Relaxed structures from a DFT study of these cases:
- (cyclopentadienyl)tris(dimethylamido)hafnium adsorbed on a full inhibitor layer of 3-hexyne (bound by hexyne + H* → C6H11*; 2.5 per nm²) on amorphous HfO2 with 6.7 OH per nm²
- the reaction O-H* + HfCp(NMe2)3 → O-Hf(C5H5)(NMe2)2* + HNMe2 (HfCp(NMe2)3 = (cyclopentadienyl)tris(dimethylamido)hafnium) at a full inhibitor layer of 3-hexyne (bound by hexyne + H* → C6H11*; 2.5 per nm²) on amorphous HfO2 with 6.7 OH per nm²
- the reaction O-[C6H11]* + HfCp(NMe2)3 → O-Hf(C5H5)(NMe2)2* + [C6H11]NMe2 (HfCp(NMe2)3 = (cyclopentadienyl)tris(dimethylamido)hafnium) at a full inhibitor layer of 3-hexyne (bound by hexyne + H* → C6H11*; 2.5 per nm²) on amorphous HfO2 with 6.7 OH per nm²
- (cyclopentadienyl)tris(dimethylamido)hafnium adsorbed on a full inhibitor layer of 3-hexyne (bound by hexyne + H* → C6H11*; 2.5 per nm²), less one molecule per cell, on amorphous HfO2 with 6.7 OH per nm²
- the reaction O-H* + HfCp(NMe2)3 → O-Hf(C5H5)(NMe2)2* + HNMe2 (HfCp(NMe2)3 = (cyclopentadienyl)tris(dimethylamido)hafnium) at a full inhibitor layer of 3-hexyne (bound by hexyne + H* → C6H11*; 2.5 per nm²), less one molecule per cell, on amorphous HfO2 with 6.7 OH per nm²
- the reaction O-[C6H11]* + HfCp(NMe2)3 → O-Hf(C5H5)(NMe2)2* + [C6H11]NMe2 (HfCp(NMe2)3 = (cyclopentadienyl)tris(dimethylamido)hafnium) at a full inhibitor layer of 3-hexyne (bound by hexyne + H* → C6H11*; 2.5 per nm²), less one molecule per cell, on amorphous HfO2 with 6.7 OH per nm²

They can include metastable forms and reference structures, such as a clean host or a free molecule. Learned potentials proposed many of the starting structures, and made any amorphous part.

A slab (C29H67Hf29N3O63), relaxed in r2SCAN+rVV10 with the first 49 atoms held:
191
Lattice="11.0452 0 0 -0.3012 10.8186 0 0 0 35" pbc="T T F"
H 3.936 6.808 6
O 4.147 7.473 6.655
H 0.503 1.544 7.021
H 2.618 3.776 7.005
O 1.034 0.885 7.479
O 1.971 3.436 7.627
H 6.892 8.544 7.691
O 1.544 9.102 7.869
O 9.528 8.735 8.066
Hf 3.057 7.979 8.209
H 4.377 10.627 8.22
O 2.018 6.307 8.3
O 4.565 9.685 8.311
O 6.901 8.257 8.61
Hf -0.088 9.996 8.559
O 10.165 4.413 8.75
Hf 2.333 1.742 8.914
O 4.261 1.958 8.916
Hf 1.026 4.792 8.981
H 6.879 6.044 8.958
O 9.872 0.572 9.287
O 6.962 5.309 9.578
O 7.571 2.533 9.751
Hf 8.725 8.243 9.782
O 1.72 0.124 9.932
Hf 5.617 9.168 10.042
O 1.548 3.061 10.13
Hf 8.717 4.309 10.109
O 3.958 7.954 10.117
Hf 5.618 2.347 10.356
O 9.403 6.454 10.389
O 10.53 9.066 10.431
O 5.564 0.263 10.567
Hf 8.797 1.012 10.78
O 7.66 9.826 10.836
O 0.983 5.385 10.872
O 5.046 4.194 10.951
O 6.887 7.56 10.973
O 9.74 2.813 11.216
Hf 6.206 5.764 11.69
O 1.466 8.172 11.661
Hf 0.733 10.249 11.7
Hf -0.152 6.857 11.828
Hf 0.517 3.438 11.92
O 7.726 4.499 11.956
O 4.279 2.079 12.061
O 6.846 1.814 12.203
Hf 3.387 7.977 12.179
O 5.192 9.052 12.168
O 9.957 0.172 12.268
O 0.987 1.485 12.34
O 4.175 6.119 12.344
Hf 5.176 0.303 12.634
O 10.292 5.045 12.602
O 2.787 10.178 12.553
Hf 7.39 8.701 12.747
Hf 4.035 3.966 12.8
O 9.413 8.103 12.795
O 2.077 3.943 13.145
O 6.766 6.893 13.472
O 6.706 10.466 13.488
Hf 7.489 3.147 13.589
O 5.805 4.316 13.577
O 0.449 9.911 13.734
O 0.392 6.881 13.932
Hf 10.789 1.068 13.989
O -0.067 3.162 14.213
O 8.865 1.75 14.277
O 2.994 8.103 14.258
O 4.463 0.088 14.519
Hf 10.228 5.166 14.589
O 8.275 4.72 14.833
H 5.741 4.964 14.837
Hf 10.152 8.616 14.751
O 7.943 8.778 14.845
Hf 2.262 10.084 14.754
O 6.526 1.9 14.985
O 3.9 2.878 15.018
Hf 7.907 0.165 15.147
O 1.576 1.24 15.056
Hf 1.844 3.348 15.122
O 3.152 5.218 15.08
Hf 7.439 6.695 15.389
Hf 1.898 6.823 15.417
O 9.623 10.542 15.399
O 9.475 6.848 15.618
O 0.736 5.047 15.834
O 5.808 5.408 15.77
O 0.978 8.642 15.887
Hf 4.891 1.408 15.991
O 6.572 0.128 16.742
O 3.141 10.735 16.681
Hf 4.195 4.734 16.796
O 6.863 7.565 17.07
H 8.952 2.937 17.167
O 2.447 3.465 17.194
O 3.007 6.5 17.219
H 1.179 1.244 17.312
H 7.174 4.542 17.341
H 6.134 10.182 17.346
H 2.862 0.071 17.437
O 5.055 2.871 17.487
H 9.372 8.287 17.601
H 4.702 8.678 17.796
H 3.215 7.007 18.009
H 5.823 3.035 18.068
C 6.659 8.137 18.25
H 8.827 9.851 18.229
C 1.371 1.674 18.294
C 2.021 2.849 18.339
C 9.047 2.849 18.256
C 7.268 4.575 18.422
H 10.088 2.611 18.477
O 5.054 5.375 18.533
C 9.063 8.818 18.502
H 8.415 2.013 18.576
C 5.476 8.715 18.562
H 9.356 4.926 18.685
H 1.119 9.747 18.721
C 8.608 4.154 18.925
H 1.106 5.334 18.89
C 6.203 5.021 19.127
C 7.865 8.119 19.146
H 4.777 0.477 19.159
H 9.921 8.831 19.176
H 10.826 0.717 19.317
H 8.125 7.074 19.345
C 0.852 0.897 19.462
H 3.275 4.121 19.478
C 2.292 3.649 19.574
C 1.243 10.359 19.622
H 6.457 0.41 19.7
C 1.23 4.73 19.792
H 2.312 10.492 19.804
C 5.448 0.045 19.908
C 5.105 9.333 19.88
H 8.617 4.042 20.014
H 0.263 4.28 20.028
H 7.622 8.586 20.102
H 4.09 9.007 20.142
H 0.94 1.461 20.395
H 2.345 2.991 20.442
H 0.826 9.805 20.468
C 6.178 5.106 20.631
H 1.51 5.392 20.615
H 8.936 10.518 20.557
H 5.747 8.949 20.676
H 5.148 0.431 20.886
H 4.871 3.385 20.889
H 5.441 5.866 20.905
H 7.148 5.444 21.007
H 6.586 3.012 21.057
H 9.772 2.239 21.202
C 5.821 3.761 21.273
H 0.009 7.694 21.422
C 8.92 0.2 21.459
H 9.439 8.41 21.459
C 9.198 1.544 21.796
H 2.764 1.302 21.897
C 10.245 8.035 22.086
H 1.306 3.242 22.406
H 5.736 3.849 22.359
C 7.856 10.45 22.51
H 9.876 7.142 22.617
H 7.499 9.432 22.558
H 2.12 10.566 22.662
C 2.41 0.825 22.825
N 10.706 9.045 23.011
C 8.625 1.8 23.063
N 1.085 1.281 23.192
H 1.58 8.176 23.243
C 1.058 2.721 23.343
Hf 10.467 0.138 23.492
C 7.975 0.619 23.5
H 3.147 1.064 23.607
H 8.664 2.734 23.605
H 0.072 3.068 23.664
C 0.72 8.5 23.849
H 1.783 3.058 24.1
H 7.453 0.496 24.437
H 0.372 7.625 24.419
H 1.076 9.243 24.566
N 10.433 0.067 25.536
H 8.689 9.355 25.501
H 0.834 1.522 25.953
C 9.207 10.004 26.214
C 0.124 0.88 26.476
H 8.441 10.556 26.783
H 9.729 9.349 26.929
H 10.505 1.523 27.077
H 0.691 0.259 27.186

A slab (C29H67Hf29N3O63), relaxed in r2SCAN+rVV10 with the first 49 atoms held:
191
Lattice="11.0452 0 0 -0.3012 10.8186 0 0 0 35" pbc="T T F"
H 3.936 6.808 6
O 4.147 7.473 6.655
H 0.503 1.544 7.021
H 2.618 3.776 7.005
O 1.034 0.885 7.479
O 1.971 3.436 7.627
H 6.892 8.544 7.691
O 1.544 9.102 7.869
O 9.528 8.735 8.066
Hf 3.057 7.979 8.209
H 4.377 10.627 8.22
O 2.018 6.307 8.3
O 4.565 9.685 8.311
O 6.901 8.257 8.61
Hf -0.088 9.996 8.559
O 10.165 4.413 8.75
Hf 2.333 1.742 8.914
O 4.261 1.958 8.916
Hf 1.026 4.792 8.981
H 6.879 6.044 8.958
O 9.872 0.572 9.287
O 6.962 5.309 9.578
O 7.571 2.533 9.751
Hf 8.725 8.243 9.782
O 1.72 0.124 9.932
Hf 5.617 9.168 10.042
O 1.548 3.061 10.13
Hf 8.717 4.309 10.109
O 3.958 7.954 10.117
Hf 5.618 2.347 10.356
O 9.403 6.454 10.389
O 10.53 9.066 10.431
O 5.564 0.263 10.567
Hf 8.797 1.012 10.78
O 7.66 9.826 10.836
O 0.983 5.385 10.872
O 5.046 4.194 10.951
O 6.887 7.56 10.973
O 9.74 2.813 11.216
Hf 6.206 5.764 11.69
O 1.466 8.172 11.661
Hf 0.733 10.249 11.7
Hf -0.152 6.857 11.828
Hf 0.517 3.438 11.92
O 7.726 4.499 11.956
O 4.279 2.079 12.061
O 6.846 1.814 12.203
Hf 3.387 7.977 12.179
O 5.192 9.052 12.168
O 9.964 0.173 12.264
O 0.993 1.489 12.343
O 4.176 6.122 12.349
Hf 5.177 0.303 12.633
O 10.294 5.048 12.609
O 2.787 10.179 12.554
Hf 7.392 8.702 12.746
Hf 4.034 3.957 12.804
O 9.415 8.103 12.794
O 2.072 3.967 13.146
O 6.767 6.897 13.475
O 6.709 10.468 13.483
Hf 7.491 3.154 13.583
O 5.807 4.326 13.57
O 0.451 9.912 13.736
O 0.387 6.885 13.943
Hf 10.791 1.071 13.989
O -0.066 3.166 14.216
O 8.867 1.757 14.271
O 2.988 8.1 14.262
O 4.472 0.071 14.52
Hf 10.225 5.171 14.597
O 8.273 4.725 14.832
H 5.729 4.964 14.828
Hf 10.15 8.617 14.751
O 7.948 8.784 14.841
Hf 2.263 10.084 14.758
O 6.522 1.911 14.968
O 3.892 2.865 14.951
Hf 7.907 0.173 15.141
O 1.573 1.243 15.06
Hf 1.846 3.352 15.119
O 3.15 5.22 15.114
Hf 7.427 6.702 15.392
Hf 1.893 6.828 15.43
O 9.624 10.548 15.391
O 9.464 6.855 15.633
O 0.734 5.047 15.844
O 5.796 5.409 15.763
O 0.98 8.648 15.896
Hf 4.883 1.426 15.966
O 6.567 0.155 16.726
O 3.139 10.761 16.681
Hf 4.201 4.766 16.824
H 9.035 3.002 16.965
O 6.75 7.619 17.017
O 2.475 3.431 17.192
H 7.18 4.475 17.234
H 1.144 1.213 17.306
O 2.995 6.51 17.255
H 6.124 10.211 17.332
H 2.847 0.148 17.415
H 9.136 8.841 17.409
O 5.066 2.894 17.466
H 4.659 8.804 17.857
H 5.865 3.051 18.007
H 3.224 7.053 18.016
C 9.138 2.894 18.051
C 6.624 8.196 18.207
C 1.385 1.631 18.282
H 10.178 2.64 18.262
C 2.071 2.785 18.327
C 7.341 4.586 18.302
H 8.502 2.056 18.356
C 8.937 9.097 18.45
H 9.44 4.971 18.489
O 5.134 5.404 18.52
H 8.609 10.14 18.481
C 5.479 8.818 18.575
C 8.71 4.187 18.748
H 1.299 9.73 18.865
C 6.327 5.089 19.046
H 1.072 5.208 19.045
H 8.258 7.135 19.017
C 7.879 8.16 19.03
H 9.883 9.019 18.987
H 4.954 0.654 19.134
H 10.872 0.621 19.319
C 0.882 0.876 19.476
H 3.289 4.1 19.483
H 6.657 0.525 19.57
C 2.35 3.545 19.586
C 1.365 10.403 19.727
H 8.765 4.071 19.834
C 5.649 0.214 19.855
C 1.199 4.511 19.878
C 5.225 9.505 19.886
H 2.421 10.627 19.902
H 0.264 3.957 19.988
H 7.676 8.417 20.069
H 4.212 9.259 20.215
H -0.188 7.044 20.293
H 0.912 1.499 20.374
H 2.488 2.856 20.422
C 6.418 5.289 20.535
H 3.128 6.383 20.597
H 0.989 9.868 20.604
H 5.891 9.111 20.66
H 5.422 0.645 20.834
H 1.373 5.08 20.792
H 7.427 5.597 20.818
H 5.742 6.107 20.8
H 2.346 7.946 20.92
H 5.04 3.674 21.004
H 6.739 3.212 21.078
C 10.309 7.144 21.218
C 6.035 4.018 21.296
C 2.951 7.15 21.368
H 9.93 9.333 21.352
H 3.932 7.584 21.609
C 9.817 8.346 21.775
H 10.191 5.041 21.949
C 9.952 6.085 22.093
H 6.03 4.187 22.375
H 3.197 4.695 22.418
N 2.319 6.618 22.558
H 0.977 0.503 22.697
H 2.918 10.38 22.773
C 9.159 8.035 22.987
C 3.105 5.541 23.118
C 9.239 6.638 23.181
H 4.131 5.873 23.346
Hf 0.62 7.469 23.31
N 1.169 9.431 23.508
H 10.373 10.454 23.456
C 0.395 10.654 23.528
H 3.195 8.852 23.633
C 2.584 9.755 23.618
H 8.685 8.738 23.656
H 2.656 5.176 24.042
H 8.84 6.092 24.023
H 0.87 0.397 24.458
H 2.79 10.321 24.539
H -0.02 4.813 24.632
N 0.654 6.723 25.207
C 0.223 5.381 25.533
H 1.013 4.826 26.063
H 1.34 8.467 26.147
H 10.379 5.378 26.184
C 1.014 7.458 26.402
H 1.831 6.96 26.946
H 0.166 7.54 27.099

A slab (C29H67Hf29N3O63), relaxed in r2SCAN+rVV10 with the first 49 atoms held:
191
Lattice="11.0452 0 0 -0.3012 10.8186 0 0 0 35" pbc="T T F"
H 3.936 6.808 6
O 4.147 7.473 6.655
H 0.503 1.544 7.021
H 2.618 3.776 7.005
O 1.034 0.885 7.479
O 1.971 3.436 7.627
H 6.892 8.544 7.691
O 1.544 9.102 7.869
O 9.528 8.735 8.066
Hf 3.057 7.979 8.209
H 4.377 10.627 8.22
O 2.018 6.307 8.3
O 4.565 9.685 8.311
O 6.901 8.257 8.61
Hf -0.088 9.996 8.559
O 10.165 4.413 8.75
Hf 2.333 1.742 8.914
O 4.261 1.958 8.916
Hf 1.026 4.792 8.981
H 6.879 6.044 8.958
O 9.872 0.572 9.287
O 6.962 5.309 9.578
O 7.571 2.533 9.751
Hf 8.725 8.243 9.782
O 1.72 0.124 9.932
Hf 5.617 9.168 10.042
O 1.548 3.061 10.13
Hf 8.717 4.309 10.109
O 3.958 7.954 10.117
Hf 5.618 2.347 10.356
O 9.403 6.454 10.389
O 10.53 9.066 10.431
O 5.564 0.263 10.567
Hf 8.797 1.012 10.78
O 7.66 9.826 10.836
O 0.983 5.385 10.872
O 5.046 4.194 10.951
O 6.887 7.56 10.973
O 9.74 2.813 11.216
Hf 6.206 5.764 11.69
O 1.466 8.172 11.661
Hf 0.733 10.249 11.7
Hf -0.152 6.857 11.828
Hf 0.517 3.438 11.92
O 7.726 4.499 11.956
O 4.279 2.079 12.061
O 6.846 1.814 12.203
Hf 3.387 7.977 12.179
O 5.192 9.052 12.168
O 9.959 0.173 12.266
O 0.988 1.486 12.341
O 4.176 6.12 12.347
Hf 5.175 0.303 12.634
O 10.292 5.045 12.602
O 2.787 10.179 12.554
Hf 7.39 8.701 12.746
Hf 4.036 3.963 12.803
O 9.413 8.103 12.795
O 2.076 3.952 13.146
O 6.766 6.893 13.472
O 6.707 10.466 13.486
Hf 7.489 3.148 13.588
O 5.806 4.318 13.577
O 0.449 9.912 13.735
O 0.391 6.882 13.932
Hf 10.789 1.069 13.989
O -0.067 3.162 14.212
O 8.865 1.751 14.278
O 2.993 8.104 14.258
O 4.467 0.081 14.521
Hf 10.228 5.166 14.589
O 8.276 4.72 14.834
H 5.743 4.958 14.844
Hf 10.151 8.617 14.75
O 7.942 8.778 14.844
Hf 2.262 10.084 14.756
O 6.524 1.901 14.98
O 3.897 2.871 14.995
Hf 7.905 0.166 15.145
O 1.573 1.241 15.059
Hf 1.845 3.349 15.121
O 3.155 5.221 15.089
Hf 7.438 6.694 15.387
Hf 1.896 6.824 15.417
O 9.622 10.543 15.396
O 9.473 6.849 15.618
O 0.736 5.047 15.834
O 5.812 5.402 15.777
O 0.978 8.643 15.887
Hf 4.887 1.415 15.985
O 6.57 0.135 16.74
O 3.137 10.745 16.682
Hf 4.195 4.749 16.807
O 6.846 7.572 17.06
H 8.998 2.967 17.226
O 2.454 3.465 17.191
O 3.005 6.512 17.223
H 1.166 1.253 17.317
H 6.132 10.19 17.344
H 2.855 0.093 17.433
H 7.184 4.545 17.367
O 5.058 2.882 17.48
H 9.343 8.369 17.541
H 4.698 8.684 17.82
H 3.206 7.024 18.011
H 5.829 3.041 18.059
C 6.661 8.143 18.244
H 8.79 9.906 18.226
C 1.368 1.683 18.297
C 2.03 2.85 18.339
C 9.073 2.888 18.318
C 7.271 4.595 18.449
O 5.053 5.388 18.542
C 9.051 8.87 18.464
H 8.443 2.049 18.633
H 10.111 2.66 18.558
C 5.483 8.721 18.575
H 9.353 4.972 18.727
H 1.159 9.76 18.758
H 1.159 5.355 18.902
C 8.612 4.194 18.968
C 6.202 5.048 19.143
C 7.883 8.131 19.118
H 9.929 8.88 19.113
H 4.818 0.493 19.173
H 10.835 0.708 19.326
H 8.169 7.087 19.286
C 0.857 0.91 19.473
H 3.307 4.102 19.477
C 2.318 3.644 19.573
C 1.275 10.388 19.649
H 6.502 0.412 19.697
C 1.273 4.742 19.799
H 2.342 10.545 19.821
C 5.492 0.058 19.917
C 5.134 9.345 19.896
H 0.299 4.307 20.033
H 8.612 4.095 20.058
H 7.649 8.57 20.088
H 4.12 9.03 20.171
H 0.93 1.485 20.399
H 2.364 2.984 20.44
H 0.874 9.84 20.507
C 6.174 5.159 20.645
H 1.564 5.392 20.628
H 8.921 10.456 20.56
H 5.784 8.96 20.686
H 5.206 0.451 20.897
H 4.895 3.423 20.942
H 5.423 5.91 20.905
H 7.138 5.522 21.014
H 6.615 3.078 21.107
H 0.158 7.695 21.175
H 9.647 2.157 21.335
C 5.841 3.821 21.314
H 9.56 8.324 21.334
C 8.92 0.062 21.504
H 2.769 1.317 21.92
C 9.14 1.397 21.912
C 10.41 7.946 21.897
H 1.221 3.202 22.341
H 5.759 3.928 22.399
H 10.109 6.998 22.374
H 7.649 9.166 22.555
C 7.946 10.205 22.553
H 2.188 10.592 22.729
C 2.414 0.854 22.854
N -0.183 8.906 22.878
H 1.797 8.149 22.965
N 1.055 1.251 23.166
C 8.619 1.543 23.218
C 0.96 2.692 23.281
Hf 10.252 10.771 23.472
C 8.061 0.301 23.613
H 3.113 1.159 23.648
H -0.049 3.003 23.558
C 0.936 8.348 23.624
H 8.635 2.443 23.817
H 1.645 3.076 24.052
H 0.662 7.393 24.097
H 1.265 9.028 24.413
H 7.594 0.09 24.563
H 9.076 8.916 25.44
N 10.352 10.586 25.505
H 0.889 1.363 25.943
C 9.552 9.58 26.169
C 0.274 0.624 26.458
H 10.167 8.95 26.829
H 8.756 10.021 26.791
H 0.93 0.045 27.128
H 10.604 1.162 27.102

A slab (C18H44Hf28O63), relaxed in r2SCAN+rVV10 with the first 49 atoms held:
153
Lattice="11.0452 0 0 -0.3012 10.8186 0 0 0 30" pbc="T T F"
H 3.936 6.808 6
O 4.147 7.473 6.655
H 0.503 1.544 7.021
H 2.618 3.776 7.005
O 1.034 0.885 7.479
O 1.971 3.436 7.627
H 6.892 8.544 7.691
O 1.544 9.102 7.87
O 9.528 8.735 8.066
Hf 3.057 7.979 8.209
H 4.377 10.627 8.22
O 2.018 6.307 8.3
O 4.565 9.685 8.312
O 6.901 8.257 8.61
Hf -0.088 9.996 8.559
O 10.165 4.413 8.75
Hf 2.333 1.742 8.914
O 4.261 1.958 8.916
Hf 1.026 4.792 8.981
H 6.879 6.044 8.958
O 9.872 0.572 9.287
O 6.962 5.309 9.578
O 7.571 2.533 9.751
Hf 8.725 8.243 9.782
O 1.72 0.124 9.932
Hf 5.617 9.168 10.042
O 1.548 3.061 10.13
Hf 8.717 4.309 10.109
O 3.958 7.954 10.117
Hf 5.618 2.347 10.356
O 9.403 6.454 10.389
O 10.53 9.066 10.431
O 5.564 0.263 10.567
Hf 8.797 1.012 10.78
O 7.66 9.826 10.836
O 0.983 5.385 10.872
O 5.046 4.194 10.951
O 6.887 7.56 10.973
O 9.74 2.813 11.216
Hf 6.206 5.764 11.69
O 1.466 8.172 11.661
Hf 0.733 10.249 11.7
Hf -0.152 6.857 11.828
Hf 0.517 3.438 11.92
O 7.726 4.499 11.956
O 4.279 2.079 12.061
O 6.846 1.814 12.203
Hf 3.387 7.977 12.179
O 5.192 9.052 12.168
O 9.968 0.172 12.26
O 0.993 1.49 12.343
O 4.177 6.121 12.347
Hf 5.178 0.302 12.634
O 10.293 5.046 12.605
O 2.787 10.18 12.556
Hf 7.391 8.699 12.747
Hf 4.035 3.959 12.804
O 9.415 8.103 12.796
O 2.074 3.959 13.146
O 6.769 6.893 13.474
O 6.71 10.466 13.485
Hf 7.491 3.151 13.586
O 5.806 4.321 13.576
O 0.451 9.912 13.735
O 0.393 6.882 13.934
Hf 10.791 1.07 13.989
O -0.067 3.164 14.216
O 8.867 1.752 14.268
O 2.994 8.103 14.259
O 4.473 0.071 14.521
Hf 10.229 5.168 14.592
O 8.276 4.723 14.834
H 5.733 4.971 14.834
Hf 10.151 8.617 14.752
O 7.945 8.779 14.845
Hf 2.264 10.083 14.755
O 6.527 1.905 14.978
O 3.894 2.864 14.974
Hf 7.907 0.169 15.145
O 1.571 1.241 15.061
Hf 1.846 3.349 15.122
O 3.156 5.217 15.1
Hf 7.44 6.697 15.393
Hf 1.897 6.826 15.419
O 9.623 10.545 15.396
O 9.477 6.852 15.623
O 0.738 5.049 15.838
O 5.802 5.415 15.769
O 0.982 8.643 15.89
Hf 4.885 1.418 15.975
O 6.571 0.139 16.736
O 3.134 10.756 16.68
Hf 4.199 4.755 16.814
H 9.02 3.028 16.964
O 6.858 7.582 17.064
O 2.459 3.451 17.192
O 3.012 6.514 17.23
H 1.161 1.244 17.332
H 7.154 4.453 17.273
H 6.134 10.192 17.338
H 2.843 0.128 17.418
O 5.054 2.88 17.473
H 9.336 8.527 17.588
H 4.71 8.703 17.801
C 9.125 2.884 18.046
H 5.838 3.036 18.036
H 3.214 7.035 18.012
C 6.665 8.149 18.25
C 1.373 1.673 18.31
H 8.506 2.025 18.323
H 10.169 2.648 18.25
C 2.042 2.836 18.344
C 7.306 4.548 18.344
H 8.746 9.982 18.407
O 5.106 5.386 18.529
H 9.398 4.946 18.564
C 5.486 8.735 18.565
C 9.029 8.936 18.551
H 1.136 9.773 18.701
C 8.676 4.145 18.789
H 1.219 5.346 18.823
H 4.762 0.479 19.109
C 6.289 5.061 19.075
C 7.877 8.118 19.136
H 8.193 7.074 19.226
H 9.899 8.906 19.208
H 10.829 0.735 19.364
C 0.86 0.901 19.486
H 3.338 4.066 19.477
H 6.44 0.458 19.648
C 2.333 3.641 19.57
C 1.248 10.359 19.62
C 1.315 4.771 19.747
H 2.315 10.488 19.814
C 5.438 0.08 19.87
H 8.725 3.981 19.869
C 5.123 9.366 19.878
H 0.331 4.367 19.992
H 7.633 8.478 20.136
H 4.118 9.03 20.16
H 0.977 1.467 20.413
H 0.826 9.772 20.439
H 2.346 2.999 20.452
H 1.618 5.451 20.546
C 6.362 5.286 20.561
H 5.784 9.009 20.671
H 5.125 0.486 20.835
H 5.795 6.195 20.782
H 7.397 5.468 20.86
H 4.757 3.92 21.097
H 6.365 3.198 21.151
C 5.799 4.109 21.359
H 5.847 4.301 22.432

A slab (C18H44Hf28O63), relaxed in r2SCAN+rVV10 with the first 49 atoms held:
153
Lattice="11.0452 0 0 -0.3012 10.8186 0 0 0 30" pbc="T T F"
H 3.936 6.808 6
O 4.147 7.473 6.655
H 0.503 1.544 7.021
H 2.618 3.776 7.005
O 1.034 0.885 7.479
O 1.971 3.436 7.627
H 6.892 8.544 7.691
O 1.544 9.102 7.87
O 9.528 8.735 8.066
Hf 3.057 7.979 8.209
H 4.377 10.627 8.22
O 2.018 6.307 8.3
O 4.565 9.685 8.312
O 6.901 8.257 8.61
Hf -0.088 9.996 8.559
O 10.165 4.413 8.75
Hf 2.333 1.742 8.914
O 4.261 1.958 8.916
Hf 1.026 4.792 8.981
H 6.879 6.044 8.958
O 9.872 0.572 9.287
O 6.962 5.309 9.578
O 7.571 2.533 9.751
Hf 8.725 8.243 9.782
O 1.72 0.124 9.932
Hf 5.617 9.168 10.042
O 1.548 3.061 10.13
Hf 8.717 4.309 10.109
O 3.958 7.954 10.117
Hf 5.618 2.347 10.356
O 9.403 6.454 10.389
O 10.53 9.066 10.431
O 5.564 0.263 10.567
Hf 8.797 1.012 10.78
O 7.66 9.826 10.836
O 0.983 5.385 10.872
O 5.046 4.194 10.951
O 6.887 7.56 10.973
O 9.74 2.813 11.216
Hf 6.206 5.764 11.69
O 1.466 8.172 11.661
Hf 0.733 10.249 11.7
Hf -0.152 6.857 11.828
Hf 0.517 3.438 11.92
O 7.726 4.499 11.956
O 4.279 2.079 12.061
O 6.846 1.814 12.203
Hf 3.387 7.977 12.179
O 5.192 9.052 12.168
O 9.963 0.172 12.262
O 0.99 1.486 12.342
O 4.174 6.118 12.346
Hf 5.179 0.303 12.633
O 10.292 5.044 12.601
O 2.788 10.177 12.553
Hf 7.391 8.698 12.748
Hf 4.032 3.965 12.797
O 9.414 8.103 12.795
O 2.076 3.944 13.15
O 6.765 6.891 13.474
O 6.71 10.466 13.485
Hf 7.486 3.149 13.589
O 5.799 4.315 13.58
O 0.45 9.912 13.734
O 0.395 6.879 13.929
Hf 10.79 1.07 13.989
O -0.068 3.163 14.217
O 8.864 1.752 14.269
O 2.995 8.099 14.258
O 4.47 0.075 14.518
Hf 10.229 5.167 14.587
O 8.272 4.725 14.826
H 5.728 4.976 14.841
Hf 10.152 8.616 14.751
O 7.941 8.776 14.845
Hf 2.264 10.078 14.753
O 6.525 1.9 14.983
O 3.893 2.868 15.029
Hf 7.908 0.168 15.144
O 1.569 1.241 15.066
Hf 1.842 3.347 15.134
O 3.151 5.207 15.1
Hf 7.441 6.695 15.394
Hf 1.898 6.821 15.42
O 9.623 10.543 15.392
O 9.477 6.848 15.615
O 0.737 5.052 15.834
O 5.798 5.416 15.774
O 0.978 8.637 15.884
Hf 4.889 1.399 15.989
O 6.576 0.129 16.741
O 3.129 10.733 16.675
H 9.092 3.225 16.834
Hf 4.197 4.732 16.812
O 6.903 7.57 17.086
O 2.414 3.452 17.227
O 3.022 6.506 17.223
H 7.135 4.395 17.281
H 6.148 10.185 17.349
H 2.817 0.157 17.384
H 1.116 1.207 17.363
O 5.043 2.861 17.49
H 9.433 8.379 17.572
H 4.747 8.654 17.82
C 9.205 2.981 17.896
H 3.229 7.025 18.005
H 8.617 2.075 18.081
H 10.254 2.756 18.089
H 5.81 3.014 18.074
H 8.849 9.932 18.196
C 1.474 1.564 18.327
C 7.31 4.518 18.346
C 6.718 8.165 18.259
C 2.123 2.742 18.359
O 5.118 5.375 18.52
C 9.114 8.907 18.47
H 9.387 4.989 18.619
C 5.529 8.73 18.576
C 8.701 4.14 18.758
H 1.571 5.307 18.989
H 4.531 0.357 19.082
C 6.304 5.067 19.069
C 7.943 8.179 19.13
H 9.972 8.953 19.144
H 0.856 10.474 19.189
H 8.233 7.14 19.315
C 1.196 0.697 19.527
H 3.553 3.797 19.511
H 6.221 0.556 19.55
H 10.076 0.898 19.631
C 2.52 3.454 19.61
C 5.28 0.07 19.824
H 8.759 3.87 19.817
C 1.603 4.657 19.864
C 5.146 9.366 19.88
H 0.583 4.329 20.072
H 7.719 8.634 20.095
H 2.034 0.75 20.23
H 4.196 8.929 20.215
C 10.945 1.012 20.279
H 2.489 2.773 20.461
C 6.409 5.401 20.53
H 10.952 2.04 20.649
H 6.213 6.474 20.63
H 1.956 5.241 20.717
H 5.873 9.117 20.657
H 4.96 0.467 20.79
H 7.431 5.229 20.871
H 10.82 0.343 21.134
H 4.397 4.886 21.152
H 5.548 3.553 21.289
C 5.425 4.633 21.41
H 5.577 4.876 22.463
